Relaxed structures: I41/amd TiO2(112) on Fm-3m BaTe(100)

4 cells of TiO2(112) on 5 of BaTe(100), with [11-1] along [01-3]; the film is strained by +3.7% and +1.7% in the plane and −3.1% along its normal. The learned potential PET-MAD placed the film on the substrate, for up to three pairs of terminations. DFT then relaxed up to 6 Å on each side of the interface, with the rest of the substrate held and the rest of the film rigid, and the same atoms of each slab alone.

The interface (30 Ba, 128 O, 30 Te and 64 Ti atoms), relaxed in r2SCAN+rVV10:
252
Lattice="4.9642 9.9285 0 -9.9285 4.9642 0 0 0 51.2" pbc="T T F"
Ba -2.476 2.485 6.835
Te -9.924 4.969 6.756
Te -4.959 4.969 6.756
Te 0.005 4.969 6.756
Ba -7.44 7.449 6.835
Ba -2.476 7.449 6.835
Ba 2.488 7.449 6.835
Te -4.959 9.933 6.756
Te 0.005 9.933 6.756
Ba -2.476 12.414 6.835
Ba -9.922 4.97 10.237
Ba -4.958 4.97 10.237
Ba 0.006 4.97 10.237
Ba -4.958 9.934 10.237
Ba 0.007 9.934 10.237
Te -2.478 2.489 10.257
Te -7.443 7.453 10.257
Te -2.478 7.453 10.257
Te 2.486 7.453 10.257
Te -2.478 12.417 10.257
Te 0 0 13.759
Ba -2.482 2.482 13.759
Te -4.964 4.964 13.759
Te 0 4.964 13.759
Ba -7.446 7.446 13.759
Ba -2.482 7.446 13.759
Ba 2.482 7.446 13.759
Te -4.964 9.928 13.759
Te 0 9.928 13.759
Ba -2.482 12.411 13.759
Ba 0 0 17.269
Te -2.482 2.482 17.269
Ba -4.964 4.964 17.269
Ba 0 4.964 17.269
Te -7.446 7.446 17.269
Te -2.482 7.446 17.269
Te 2.482 7.446 17.269
Ba -4.964 9.928 17.269
Ba 0 9.928 17.269
Te -2.482 12.411 17.269
Ba -2.453 12.388 20.74
Ba -2.464 2.469 20.804
Te -4.967 4.968 20.818
Ba -2.492 7.438 20.776
Ba 2.489 7.413 20.823
Ba -7.457 7.457 20.847
Te -4.974 9.919 20.764
Te 0.036 9.896 20.757
Te -4.944 14.876 20.801
Te -0.013 4.953 20.856
Te -2.248 12.381 24.123
Te -2.659 7.478 24.214
Ba 0.055 9.826 24.244
Te -2.322 2.283 24.331
Ba -4.941 10.007 24.297
Ba -4.835 14.719 24.312
Ba -5.005 5.01 24.356
Te 2.527 7.347 24.375
Ba -0.141 5.003 24.486
Te -7.616 7.504 24.505
O -0.846 6.609 26.716
O 0.802 8.965 26.7
O -5.981 9.199 26.7
O -6.094 5.895 26.805
O -3.967 11.117 26.762
O -3.787 14.151 26.783
O -1.168 3.873 26.863
O 0.959 11.867 26.934
Ti -2.234 2.442 27.523
Ti -6.672 7.63 27.46
Ti 0.423 7.468 27.74
Ti -7.17 4.778 27.761
Ti -1.67 5.351 27.831
Ti -4.299 12.689 27.77
Ti -4.669 9.814 27.853
Ti 0.635 10.397 27.886
O -7.833 6.247 28.521
O 2.311 10.576 28.527
O -2.916 3.753 28.568
O -5.271 7.906 28.625
O -2.785 12.93 28.685
O 1.86 3.722 28.848
O 1.89 6.805 28.848
O -0.357 8.652 28.836
O -5.345 11.161 28.796
O -0.628 1.901 28.885
O -0.335 5.643 28.921
O -3.144 6.184 28.899
O 4.308 8.667 28.932
O -3.132 9.24 28.928
O -5.663 4.289 28.982
O -0.718 11.134 29.024
Ti 1.014 2.274 29.853
Ti -3.963 4.692 29.906
Ti 1.217 5.202 29.915
Ti -3.852 7.679 29.912
Ti 3.668 10.3 29.9
Ti 3.456 7.249 29.971
Ti -1.544 9.626 30.004
Ti -1.329 12.693 29.997
O 0.319 3.711 30.849
O -9.597 5.564 30.806
O 2.681 8.734 30.817
O -4.647 3.053 30.861
O 2.789 5.584 30.869
O -4.69 6.168 30.864
O -2.206 8.002 30.878
O -2.293 11.149 30.883
O -2.535 4.329 31.214
O -7.485 6.805 31.214
O -4.982 8.649 31.229
O 2.494 11.155 31.226
O 0.053 6.161 31.34
O -0.112 9.353 31.322
O -5.067 11.844 31.308
O -2.467 13.618 31.268
Ti -3.254 2.751 32.185
Ti -0.848 4.652 32.187
Ti -8.219 5.233 32.185
Ti -5.813 7.135 32.187
Ti -0.772 7.715 32.185
Ti 1.634 9.617 32.187
Ti -5.737 10.197 32.185
Ti -3.331 12.099 32.187
O -1.566 3.047 33.113
O -6.53 5.529 33.113
O -1.619 6.181 33.12
O 0.916 8.011 33.113
O -6.584 8.663 33.12
O -4.048 10.493 33.113
O 0.863 11.145 33.12
O -4.101 13.627 33.12
O -4.37 3.659 33.512
O 0.541 4.31 33.518
O -9.335 6.141 33.512
O -4.424 6.792 33.518
O -1.888 8.623 33.512
O 3.023 9.274 33.518
O -6.852 11.105 33.512
O -1.941 11.756 33.518
Ti -0.176 2.703 34.446
Ti 2.23 4.605 34.448
Ti -5.14 5.185 34.446
Ti -2.734 7.087 34.448
Ti 2.307 7.668 34.446
Ti 4.712 9.569 34.448
Ti -2.658 10.15 34.446
Ti -0.252 12.051 34.448
O -1.023 1.169 35.381
O -5.987 3.651 35.381
O -3.451 5.481 35.373
O 1.46 6.133 35.381
O -8.415 7.963 35.373
O -3.505 8.615 35.381
O -0.969 10.445 35.373
O -5.933 12.927 35.373
O -1.291 3.611 35.772
O -6.256 6.093 35.772
O -1.345 6.744 35.778
O 1.191 8.575 35.772
O -6.309 9.226 35.778
O -3.774 11.057 35.772
O 1.137 11.708 35.778
O -3.827 14.19 35.778
Ti -2.137 2.075 36.708
Ti -7.101 4.557 36.708
Ti -2.061 5.138 36.706
Ti 0.345 7.039 36.708
Ti -7.025 7.62 36.706
Ti -4.619 9.521 36.708
Ti 0.421 10.102 36.706
Ti -4.543 12.584 36.706
O -2.908 3.603 37.642
O -0.372 5.433 37.634
O -7.872 6.085 37.642
O -5.337 7.915 37.634
O -0.426 8.567 37.642
O 2.11 10.397 37.634
O -5.39 11.05 37.642
O -2.855 12.88 37.634
O -0.748 1.732 38.039
O -5.712 4.214 38.039
O -3.177 6.045 38.033
O 1.734 6.696 38.039
O -8.141 8.528 38.033
O -3.23 9.178 38.039
O -0.695 11.01 38.033
O -5.659 13.492 38.033
Ti 0.942 2.027 38.969
Ti -4.023 4.509 38.969
Ti 1.018 5.09 38.967
Ti 3.424 6.991 38.969
Ti -3.947 7.572 38.967
Ti -1.541 9.473 38.969
Ti 3.5 10.054 38.967
Ti -1.464 12.536 38.967
O -4.713 2.912 39.881
O 0.156 3.582 39.886
O -9.678 5.394 39.881
O -4.808 6.064 39.886
O -2.231 7.877 39.881
O 2.638 8.546 39.886
O -7.196 10.359 39.881
O -2.326 11.028 39.886
O -2.617 4.206 40.283
O -0.072 6.034 40.281
O -7.581 6.688 40.283
O -5.036 8.516 40.281
O -0.135 9.17 40.283
O 2.41 10.998 40.281
O -5.099 11.652 40.283
O -2.554 13.48 40.281
Ti -3.256 2.549 41.212
Ti -1.01 4.529 41.21
Ti -8.22 5.031 41.212
Ti -5.974 7.011 41.21
Ti -0.774 7.513 41.212
Ti 1.473 9.493 41.21
Ti -5.738 9.995 41.212
Ti -3.492 11.976 41.21
O -1.625 2.944 42.205
O -6.589 5.426 42.205
O -1.675 6.073 42.203
O 0.857 7.908 42.205
O -6.64 8.555 42.203
O -4.107 10.39 42.205
O 0.807 11.037 42.203
O -4.157 13.519 42.203
O -4.334 3.564 42.453
O 0.444 4.278 42.459
O -9.299 6.046 42.453
O -4.521 6.76 42.459
O -1.852 8.528 42.453
O 2.926 9.242 42.459
O -6.816 11.01 42.453
O -2.039 11.725 42.459
Ti -0.071 2.408 43.405
Ti 1.929 4.511 43.405
Ti -5.035 4.89 43.405
Ti -3.035 6.993 43.405
Ti 2.411 7.372 43.405
Ti 4.411 9.475 43.405
Ti -2.553 9.854 43.405
Ti -0.553 11.957 43.405
O -0.905 1.119 44.38
O 1.402 3.066 44.377
O -5.869 3.601 44.38
O -3.563 5.548 44.377
O 1.577 6.083 44.38
O 3.884 8.031 44.377
O -3.387 8.565 44.38
O -1.08 10.513 44.377

The strained slab of I41/amd TiO2(112) alone (128 O and 64 Ti atoms), relaxed in r2SCAN+rVV10:
192
Lattice="4.9642 9.9285 0 -9.9285 4.9642 0 0 0 30.72" pbc="T T F"
O -1.392 3.718 6.548
O -6.356 6.2 6.548
O -1.173 6.712 6.55
O 1.09 8.682 6.548
O -6.137 9.194 6.55
O -3.874 11.164 6.548
O 1.309 11.676 6.55
O -3.655 14.158 6.55
Ti -2.188 2.407 7.516
Ti -7.152 4.889 7.516
Ti -1.742 5.287 7.516
Ti 0.294 7.371 7.516
Ti -6.706 7.769 7.516
Ti -4.67 9.854 7.516
Ti 0.74 10.251 7.516
Ti -4.224 12.733 7.516
O -2.893 3.705 8.5
O -0.278 5.499 8.497
O -7.858 6.187 8.5
O -5.243 7.981 8.498
O -0.411 8.669 8.5
O 2.204 10.463 8.497
O -5.375 11.151 8.501
O -2.761 12.945 8.497
O -0.649 1.844 8.709
O 1.849 3.697 8.708
O -5.614 4.326 8.708
O -3.115 6.179 8.709
O 1.833 6.808 8.709
O 4.331 8.661 8.708
O -3.131 9.29 8.708
O -0.633 11.143 8.708
Ti 0.989 2.249 9.721
Ti -3.975 4.731 9.721
Ti 1.19 5.251 9.719
Ti 3.472 7.213 9.721
Ti -3.774 7.732 9.719
Ti -1.493 9.695 9.721
Ti 3.672 10.215 9.719
Ti -1.292 12.697 9.719
O -4.641 3.079 10.649
O -9.605 5.561 10.649
O -2.159 8.043 10.649
O -7.123 10.525 10.649
O 0.27 3.728 10.651
O -4.694 6.21 10.651
O 2.752 8.692 10.651
O -2.212 11.174 10.651
O 0.038 6.184 11.05
O -4.926 8.666 11.05
O 2.52 11.148 11.05
O -2.444 13.63 11.05
O -2.539 4.372 11.054
O -7.504 6.855 11.054
O -0.057 9.337 11.054
O -5.021 11.819 11.054
Ti -3.232 2.766 11.969
Ti -0.826 4.667 11.971
Ti -8.196 5.248 11.969
Ti -5.79 7.149 11.971
Ti -0.75 7.73 11.969
Ti 1.656 9.632 11.971
Ti -5.714 10.212 11.969
Ti -3.308 12.114 11.971
O -1.543 3.062 12.896
O -6.507 5.544 12.896
O -1.597 6.196 12.904
O 0.939 8.026 12.896
O -6.561 8.678 12.904
O -4.025 10.508 12.896
O 0.885 11.16 12.904
O -4.079 13.642 12.904
O -4.348 3.674 13.295
O 0.563 4.324 13.301
O -9.312 6.156 13.295
O -4.401 6.807 13.301
O -1.866 8.638 13.295
O 3.045 9.289 13.301
O -6.83 11.12 13.295
O -1.919 11.771 13.301
Ti -0.153 2.718 14.23
Ti 2.253 4.619 14.232
Ti -5.117 5.2 14.23
Ti -2.711 7.102 14.232
Ti 2.329 7.682 14.23
Ti 4.735 9.584 14.232
Ti -2.635 10.165 14.23
Ti -0.229 12.066 14.232
O -1 1.184 15.165
O -5.964 3.666 15.165
O -3.429 5.496 15.157
O 1.482 6.148 15.165
O -8.393 7.978 15.157
O -3.482 8.63 15.165
O -0.946 10.46 15.157
O -5.911 12.942 15.157
O -1.269 3.626 15.556
O -6.233 6.108 15.556
O -1.322 6.759 15.562
O 1.213 8.59 15.556
O -6.287 9.241 15.562
O -3.751 11.072 15.556
O 1.16 11.723 15.562
O -3.804 14.205 15.562
Ti -2.115 2.09 16.492
Ti -7.079 4.572 16.492
Ti -2.039 5.152 16.49
Ti 0.367 7.054 16.492
Ti -7.003 7.635 16.49
Ti -4.597 9.536 16.492
Ti 0.444 10.117 16.49
Ti -4.521 12.599 16.49
O -2.886 3.618 17.425
O -0.35 5.448 17.418
O -7.85 6.1 17.425
O -5.314 7.93 17.418
O -0.403 8.582 17.425
O 2.132 10.412 17.418
O -5.368 11.064 17.425
O -2.832 12.894 17.418
O -0.726 1.747 17.822
O -5.69 4.229 17.822
O -3.155 6.06 17.816
O 1.757 6.711 17.822
O -8.119 8.543 17.816
O -3.208 9.193 17.822
O -0.672 11.025 17.816
O -5.637 13.507 17.816
Ti 0.964 2.042 18.753
Ti -4 4.524 18.753
Ti 1.04 5.105 18.751
Ti 3.446 7.006 18.753
Ti -3.924 7.587 18.751
Ti -1.518 9.488 18.753
Ti 3.522 10.069 18.751
Ti -1.442 12.551 18.751
O -4.691 2.927 19.665
O 0.178 3.596 19.67
O -9.655 5.409 19.665
O -4.786 6.079 19.67
O -2.209 7.891 19.665
O 2.661 8.561 19.67
O -7.173 10.374 19.665
O -2.304 11.043 19.67
O -2.595 4.221 20.067
O -0.049 6.048 20.065
O -7.559 6.703 20.067
O -5.013 8.531 20.065
O -0.112 9.185 20.067
O 2.433 11.013 20.065
O -5.077 11.667 20.067
O -2.531 13.495 20.065
Ti -3.233 2.564 20.996
Ti -0.987 4.544 20.994
Ti -8.198 5.046 20.996
Ti -5.951 7.026 20.994
Ti -0.751 7.528 20.996
Ti 1.495 9.508 20.994
Ti -5.716 10.01 20.996
Ti -3.469 11.991 20.994
O -1.602 2.959 21.989
O -6.566 5.441 21.989
O -1.653 6.088 21.987
O 0.88 7.923 21.989
O -6.617 8.57 21.987
O -4.084 10.405 21.989
O 0.829 11.052 21.987
O -4.135 13.534 21.987
O -4.312 3.579 22.237
O 0.466 4.293 22.242
O -9.276 6.061 22.237
O -4.498 6.775 22.242
O -1.83 8.543 22.237
O 2.948 9.257 22.242
O -6.794 11.025 22.237
O -2.016 11.739 22.242
Ti -0.048 2.423 23.188
Ti 1.951 4.526 23.189
Ti -5.013 4.905 23.188
Ti -3.013 7.008 23.189
Ti 2.434 7.387 23.188
Ti 4.433 9.49 23.189
Ti -2.531 9.869 23.188
Ti -0.531 11.972 23.189
O -0.882 1.133 24.164
O 1.424 3.081 24.161
O -5.847 3.616 24.164
O -3.54 5.563 24.161
O 1.6 6.098 24.164
O 3.906 8.046 24.161
O -3.364 8.58 24.164
O -1.058 10.528 24.161
